Relaxed structures: Ge/In0.3125Al0.6875As0.375P0.625 on GaAs(110)

Each layer is strained to the substrate's lattice, and an alloy is one quasirandom cell.

A superlattice of the two layers (Al22As12Ge64In10P20), relaxed in r2SCAN:
128
Lattice="7.9917 0 0 0 11.302 0 0 0 32.0464" pbc="T T T"
Ge 2.002 4.271 0.891
Ge 5.991 4.276 0.941
Ge 6.004 9.94 0.91
Ge 3.997 0.055 0.97
Ge 7.99 0.063 1.004
Ge 3.999 5.705 1.008
Ge 7.99 5.697 0.963
Ge 1.987 9.944 0.965
Ge 3.997 1.54 2.938
Ge 0.004 7.183 2.934
Ge 0 1.555 2.954
Ge 2.002 2.967 2.962
Ge 5.991 2.965 2.993
Ge 3.994 7.182 2.968
Ge 2 8.607 2.998
Ge 5.993 8.601 2.958
Ge 0.001 0.12 4.946
Ge 3.997 0.117 4.94
Ge 0.001 5.769 4.943
Ge 2.001 4.354 4.977
Ge 5.994 4.357 4.993
Ge 3.997 5.771 4.965
Ge 1.998 10.008 4.99
Ge 5.997 10.003 4.966
Ge 0.002 7.188 6.944
Ge 0 1.525 6.954
Ge 4 1.524 6.95
Ge 1.999 2.938 6.975
Ge 5.996 2.94 6.981
Ge 3.997 7.193 6.954
Ge 1.998 8.603 6.983
Ge 5.997 8.604 6.976
Ge 0.003 5.773 8.941
Ge 3.997 5.773 8.94
Ge 0.001 0.123 8.962
Ge 3.999 0.122 8.961
Ge 2 4.36 8.973
Ge 5.995 4.364 8.968
Ge 1.998 10.01 8.98
Ge 5.997 10.005 8.991
Ge 0 1.554 10.948
Ge 0.006 7.167 10.949
Ge 3.994 7.17 10.939
Ge 4 1.553 10.951
Ge 1.999 2.964 10.99
Ge 5.996 2.966 10.973
Ge 1.999 8.588 10.969
Ge 5.996 8.579 10.996
Ge 4.002 0.145 12.942
Ge 7.988 0.147 12.937
Ge 3.996 5.779 12.942
Ge 1.998 10.053 12.929
Ge 2.002 4.349 13.027
Ge 5.994 4.363 12.989
Ge 0.004 5.777 12.963
Ge 5.996 10.039 12.975
Ge 5.994 2.843 14.92
Ge 0.007 7.205 14.941
Ge 3.991 7.206 14.91
Ge 1.999 8.604 14.887
Ge 4.015 1.407 15.03
Ge 7.976 1.416 15.017
Ge 2.001 2.803 14.961
Ge 5.994 8.602 14.971
P 5.997 4.092 16.89
P 1.995 9.876 16.867
In 4.027 5.642 16.957
In 7.962 5.651 17.011
P 6.003 9.806 17.044
Al 4.009 11.166 16.983
Al 7.982 11.166 16.954
As 1.997 4.029 17.081
In 6.01 2.674 18.966
P 4.105 7.076 19.031
In 1.975 8.424 18.975
As 0.079 1.112 19.051
As 3.918 1.149 19.072
Al 1.98 2.609 19.061
Al 6.01 8.446 19.065
P 7.877 6.992 19.166
As 1.891 4.059 21.045
As 6.091 4.111 21.137
In 3.988 5.61 21.077
Al 7.985 5.626 21.097
P 5.994 9.794 21.066
As 1.998 9.858 21.149
Al 4.051 11.17 21.14
Al 7.936 11.166 21.139
Al 1.983 2.572 23.016
P 7.989 7.077 22.983
Al 6.007 8.433 23.033
P 4.019 1.272 23.058
P 7.964 1.253 23.067
Al 6.003 2.614 23.058
P 3.998 7.161 23.069
Al 1.983 8.389 23.067
P 5.993 4.031 24.912
P 1.986 9.843 24.911
As 1.998 3.961 25.023
In 4.03 5.577 25.03
In 7.957 5.576 25.034
P 6.005 9.777 25.018
Al 4.001 11.127 24.972
Al 7.984 11.127 24.974
Al 1.982 2.614 27.042
In 6.005 2.665 27.009
In 1.978 8.441 27.021
Al 6.008 8.462 27.043
As 0.08 1.109 27.057
As 3.913 1.134 27.058
P 7.878 6.999 27.15
P 4.104 7.078 27.061
As 1.891 4.076 28.997
As 6.09 4.125 29.146
In 3.986 5.613 29.112
Al 7.986 5.622 29.085
P 5.994 9.781 29.05
Al 4.047 11.166 29.146
As 2 9.838 29.213
Al 7.942 11.161 29.158
P 7.979 1.336 31.047
P 4.006 1.359 31.018
Al 1.984 2.69 31.021
P 7.989 7.018 31.029
Al 6.014 8.414 31.011
Al 6.004 2.69 31.1
Al 1.977 8.365 31.133
P 4.001 7.111 31.16
